Relaxed point defects in Cu2BeGeS4 (Pmn21)

Each is one defect in a periodic cell, named by the atoms that it adds and removes. Nearby atoms may have rearranged, and its site needn't be the most stable one. Unless it was free, the lattice is the bulk crystal's, which may come from another functional.

P in place of one S atom (Be8Cu16Ge8PS31, charge +1), loosely relaxed in r2SCAN:
64
Lattice="7.122 6.3903 -6.0279 7.122 -6.3903 -6.0279 -7.122 6.3903 -6.0279" pbc="T T T"
S 7.121 4.149 -15.852
S 5.397 7.459 -15.795
Cu 5.341 5.305 -15.04
S 7.123 2.141 -12.98
S 3.557 2.245 -12.838
S 10.687 2.245 -12.838
S 1.84 5.307 -12.8
S 5.277 5.3 -12.771
S 3.565 8.637 -12.835
Be 3.534 4.216 -12.13
Ge 7.122 4.186 -12.088
Cu 1.773 1.077 -12.034
Cu 5.339 1.077 -12.033
Cu 8.907 1.077 -12.033
Cu 12.472 1.077 -12.034
Ge 0 4.18 -12.043
Cu 1.792 7.464 -12.037
Cu 5.331 7.464 -12.021
S 3.567 -2.133 -9.967
S 10.675 -2.133 -9.967
S 3.507 4.253 -9.969
S 7.121 -2.247 -9.827
S 1.725 1.069 -9.768
S 5.406 1.11 -9.767
S 8.838 1.111 -9.767
P 0 4.147 -9.762
S 7.121 4.172 -9.815
S -1.726 7.494 -9.769
S 1.725 7.494 -9.769
S 5.394 7.477 -9.764
Be 0 2.153 -9.064
Ge 3.549 2.189 -9.054
Be 7.122 2.198 -9.075
Ge 10.695 2.189 -9.054
Be 0 8.581 -9.088
Ge 3.566 8.609 -9.061
Cu 1.778 -1.085 -9.013
Cu 5.355 -1.066 -9.031
Cu 8.887 -1.065 -9.032
Cu -1.743 5.315 -9.038
Cu 1.742 5.315 -9.039
Cu 5.305 5.289 -9.045
S 7.123 -4.247 -6.972
S 0 2.12 -6.923
S 7.122 2.142 -6.949
S 5.281 -1.084 -6.772
S 3.557 2.247 -6.807
S -5.279 5.297 -6.76
S 5.278 5.298 -6.76
S 1.845 -1.09 -6.744
S -1.842 5.303 -6.742
S 1.842 5.303 -6.744
Be 3.588 -2.174 -6.102
Be -3.562 4.207 -6.074
Be 3.562 4.207 -6.074
Ge 7.122 4.185 -6.057
Cu 1.791 1.074 -5.992
Cu 5.331 1.074 -6.009
Ge 0.001 4.171 -6.049
S 3.614 -2.137 -3.941
S 1.727 1.087 -3.736
Be -0.001 2.181 -3.05
Cu 1.816 -1.101 -3.018
Ge 3.556 2.219 -3.032

P in place of one S atom (Be20Cu40Ge20PS79, charge -1), relaxed in r2SCAN:
160
Lattice="-14.244 0 0 -7.122 -6.3903 12.0559 -7.122 12.7806 6.0279" pbc="T T T"
S -10.65 4.24 2.066
S -3.589 4.243 2.07
S -7.114 4.138 2.215
S -15.968 1.057 2.277
S -12.521 1.058 2.273
S -8.839 1.078 2.279
S -5.404 1.079 2.278
P -14.238 4.173 2.325
Be -7.121 2.178 2.949
Cu -16.04 -1.095 3.031
Cu -12.476 -1.092 3.031
Cu -8.91 -1.089 3.025
Cu -5.361 -1.087 3.027
Be -14.243 2.189 2.961
Ge -10.697 2.201 2.96
Ge -3.545 2.203 2.962
Cu -16.012 5.282 3.035
Cu -12.463 5.284 3.034
Cu -8.886 5.31 3.034
Cu -5.347 5.317 3.048
S -14.237 2.122 5.108
S -7.116 2.141 5.083
S -14.255 8.527 5.086
S -7.135 8.537 5.088
S -17.798 2.246 5.225
S -10.678 2.245 5.222
S -17.819 8.64 5.231
S -10.693 8.64 5.228
S -16.087 -1.087 5.291
S -12.398 -1.089 5.29
S -8.965 -1.087 5.286
S -5.276 -1.089 5.287
S -16.102 5.306 5.307
S -12.38 5.304 5.307
S -8.963 5.301 5.293
S -5.275 5.302 5.302
Be -17.802 -2.187 5.968
Ge -14.242 -2.204 5.988
Be -10.681 -2.187 5.968
Ge -7.121 -2.206 5.991
Cu -8.9 1.078 6.047
Cu -5.329 1.078 6.046
Be -17.798 4.2 5.976
Ge -14.24 4.18 5.967
Be -10.681 4.2 5.973
Ge -7.119 4.181 5.988
Cu -19.599 7.466 6.047
Cu -16.045 7.465 6.047
Cu -12.473 7.462 6.045
Cu -8.922 7.464 6.047
Be -17.809 10.595 5.968
Ge -14.247 10.569 5.983
Be -10.681 10.595 5.968
Ge -7.124 10.581 5.986
Cu -16.023 1.075 6.054
Cu -12.45 1.075 6.054
S -17.802 -2.151 8.095
S -10.685 -2.152 8.094
S -17.804 4.233 8.107
S -10.681 4.234 8.104
S -17.815 10.625 8.1
S -10.697 10.624 8.1
S -14.241 -2.254 8.242
S -7.122 -2.248 8.239
S -14.241 4.133 8.233
S -7.12 4.131 8.245
S -21.376 10.526 8.244
S -14.254 10.521 8.24
S -19.651 1.076 8.302
S -15.964 1.075 8.312
S -12.524 1.076 8.312
S -8.838 1.076 8.303
S -19.654 7.464 8.307
S -15.961 7.462 8.306
S -12.532 7.461 8.306
S -8.841 7.465 8.306
Ge -17.809 -4.191 9.004
Be -14.244 -4.212 8.987
Ge -10.679 -4.19 9.006
Be -7.124 -4.202 9.001
Ge -17.809 2.192 9.01
Be -14.244 2.18 8.981
Ge -10.678 2.193 9.011
Be -7.123 2.171 8.991
Be -21.369 8.568 8.984
Ge -17.804 8.583 8.997
Be -14.246 8.564 8.983
Ge -10.689 8.583 8.998
Cu -19.588 -1.09 9.053
Cu -16.016 -1.092 9.062
Cu -12.466 -1.09 9.063
Cu -8.899 -1.09 9.054
Cu -19.587 5.298 9.06
Cu -16.015 5.295 9.052
Cu -12.466 5.296 9.056
Cu -8.896 5.298 9.056
S -14.232 -4.244 11.116
S -7.113 -4.219 11.101
S -21.368 2.134 11.123
S -14.248 2.146 11.115
S -21.365 8.532 11.116
S -14.243 8.532 11.112
S -17.793 -4.145 11.254
S -10.672 -4.143 11.257
S -19.523 -1.096 11.3
S -16.085 -1.085 11.318
S -12.399 -1.086 11.32
S -8.96 -1.095 11.3
S -17.812 2.249 11.264
S -10.682 2.248 11.265
S -23.207 5.302 11.317
S -19.522 5.303 11.319
S -16.086 5.305 11.311
S -12.399 5.305 11.314
S -17.804 8.635 11.253
S -10.68 8.635 11.253
Be -17.826 -2.17 11.989
Ge -14.242 -2.198 12.017
Be -10.656 -2.168 11.992
Ge -21.365 4.175 12.013
Be -17.802 4.209 11.996
Ge -14.243 4.188 12.012
Be -10.682 4.208 11.996
Cu -19.587 -5.304 12.066
Cu -16.015 -5.317 12.073
Cu -12.442 -5.314 12.075
Cu -8.876 -5.305 12.073
Ge -21.363 -2.204 12.149
Cu -19.58 1.056 12.083
Cu -16.034 1.076 12.078
Cu -12.465 1.077 12.078
Cu -8.913 1.056 12.086
Cu -23.152 7.461 12.075
Cu -19.577 7.463 12.076
Cu -16.031 7.463 12.07
Cu -12.455 7.464 12.071
S -24.944 4.26 14.123
S -17.803 4.26 14.123
S -23.1 1.06 14.345
S -19.635 1.061 14.344
S -15.963 1.088 14.337
S -12.53 1.09 14.337
S -21.372 4.122 14.268
S -14.25 4.141 14.267
S -23.082 7.469 14.334
S -19.651 7.47 14.334
S -15.96 7.475 14.328
S -12.532 7.477 14.327
Ge -24.918 2.212 15.024
Be -21.369 2.152 15.004
Ge -17.819 2.211 15.022
Be -14.247 2.183 15.012
Cu -23.148 5.298 15.08
Cu -19.6 5.301 15.082
Cu -16.022 5.311 15.087
Cu -12.482 5.313 15.088
S -26.644 5.306 17.346
S -23.211 5.302 17.342
S -19.524 5.301 17.344
S -16.09 5.307 17.346

P in place of one S atom (Be20Cu40Ge20PS79, atomic moments summing to 0.8 μB), relaxed in r2SCAN:
160
Lattice="-14.244 0 0 -7.122 -6.3903 12.0559 -7.122 12.7806 6.0279" pbc="T T T"
S -10.711 4.248 2.078
S -3.524 4.245 2.075
S -7.115 4.151 2.225
S -15.963 1.051 2.281
S -12.521 1.051 2.279
S -8.839 1.091 2.279
S -5.402 1.09 2.279
P -14.24 4.141 2.303
Cu -16.036 -1.103 3.037
Cu -12.476 -1.101 3.037
Cu -8.91 -1.083 3.028
Cu -5.36 -1.082 3.029
Be -14.24 2.147 2.982
Ge -10.698 2.185 2.98
Be -7.12 2.184 2.964
Ge -3.542 2.184 2.981
Cu -15.987 5.299 3.021
Cu -12.494 5.3 3.027
Cu -8.911 5.29 3.022
Cu -5.314 5.293 3.021
S -14.239 2.112 5.121
S -7.115 2.141 5.091
S -14.257 8.536 5.091
S -7.135 8.534 5.089
S -17.796 2.242 5.235
S -10.68 2.242 5.234
S -17.819 8.639 5.233
S -10.695 8.639 5.233
S -16.087 -1.089 5.296
S -12.397 -1.091 5.295
S -8.966 -1.083 5.288
S -5.275 -1.085 5.289
S -16.088 5.304 5.312
S -12.394 5.303 5.315
S -8.965 5.301 5.292
S -5.272 5.302 5.292
Be -17.804 -2.187 5.972
Ge -14.242 -2.206 5.992
Be -10.679 -2.186 5.971
Ge -7.121 -2.202 5.986
Be -17.802 4.2 5.978
Ge -14.241 4.165 5.988
Be -10.679 4.199 5.978
Ge -7.117 4.182 5.987
Cu -19.599 7.465 6.048
Cu -12.478 7.467 6.049
Cu -8.923 7.465 6.049
Be -17.808 10.598 5.972
Ge -14.247 10.58 5.988
Be -10.681 10.598 5.972
Ge -7.124 10.579 5.989
Cu -16.027 1.066 6.066
Cu -12.448 1.069 6.063
Cu -8.899 1.077 6.052
Cu -5.329 1.076 6.052
Cu -16.045 7.467 6.05
S -17.804 -2.149 8.101
S -10.682 -2.15 8.1
S -17.803 4.235 8.105
S -10.682 4.235 8.105
S -17.812 10.628 8.102
S -10.697 10.628 8.103
S -14.24 -2.252 8.249
S -7.121 -2.25 8.236
S -14.242 4.131 8.242
S -7.119 4.139 8.241
S -21.375 10.523 8.247
S -14.253 10.532 8.243
S -19.652 1.08 8.307
S -15.964 1.072 8.321
S -12.524 1.072 8.319
S -8.837 1.079 8.307
S -19.652 7.465 8.307
S -15.961 7.467 8.309
S -12.532 7.467 8.309
S -8.842 7.466 8.307
Ge -17.81 -4.192 9.002
Be -14.244 -4.212 8.986
Ge -10.678 -4.192 9.002
Be -7.123 -4.208 8.987
Ge -17.808 2.193 9.012
Be -14.244 2.174 8.989
Ge -10.68 2.193 9.012
Be -7.123 2.178 8.989
Be -21.368 8.565 8.989
Ge -17.806 8.586 9.002
Be -14.246 8.571 8.988
Ge -10.686 8.586 9.002
Cu -19.592 -1.089 9.051
Cu -16.018 -1.096 9.069
Cu -12.463 -1.093 9.071
Cu -8.895 -1.09 9.051
Cu -19.585 5.3 9.059
Cu -16.017 5.298 9.054
Cu -12.466 5.299 9.058
Cu -8.897 5.299 9.055
S -14.232 -4.244 11.12
S -7.111 -4.228 11.096
S -21.369 2.141 11.12
S -14.248 2.143 11.119
S -21.364 8.532 11.121
S -14.242 8.535 11.116
S -17.795 -4.142 11.257
S -10.668 -4.143 11.257
S -19.526 -1.088 11.302
S -16.089 -1.086 11.328
S -12.395 -1.087 11.329
S -8.957 -1.088 11.301
S -17.81 2.248 11.266
S -10.685 2.247 11.266
S -23.208 5.305 11.317
S -19.52 5.305 11.319
S -16.086 5.304 11.314
S -12.399 5.305 11.316
S -17.803 8.637 11.255
S -10.681 8.637 11.256
Be -17.83 -2.173 11.979
Ge -14.242 -2.2 12.01
Be -10.652 -2.173 11.978
Ge -21.365 4.184 12.013
Be -17.802 4.209 11.997
Ge -14.243 4.187 12.015
Be -10.682 4.209 11.996
Cu -19.582 -5.306 12.071
Cu -16.016 -5.313 12.074
Cu -12.44 -5.311 12.076
Cu -8.876 -5.307 12.076
Ge -21.364 -2.209 12.091
Cu -19.585 1.068 12.075
Cu -16.034 1.078 12.078
Cu -12.466 1.078 12.077
Cu -8.911 1.068 12.077
Cu -23.153 7.462 12.077
Cu -19.575 7.465 12.076
Cu -16.029 7.463 12.07
Cu -12.455 7.465 12.07
S -24.942 4.257 14.126
S -17.804 4.256 14.128
S -23.095 1.095 14.335
S -19.642 1.095 14.335
S -15.967 1.082 14.337
S -12.524 1.084 14.337
S -21.372 4.142 14.27
S -14.249 4.136 14.271
S -23.084 7.471 14.336
S -19.649 7.471 14.335
S -15.961 7.471 14.327
S -12.53 7.472 14.327
Ge -24.929 2.219 15.032
Be -21.369 2.186 15.015
Ge -17.805 2.218 15.033
Be -14.246 2.178 15.015
Cu -23.153 5.302 15.084
Cu -19.597 5.305 15.086
Cu -16.022 5.308 15.089
Cu -12.482 5.31 15.09
S -26.645 5.307 17.349
S -23.213 5.307 17.346
S -19.521 5.306 17.347
S -16.088 5.307 17.349
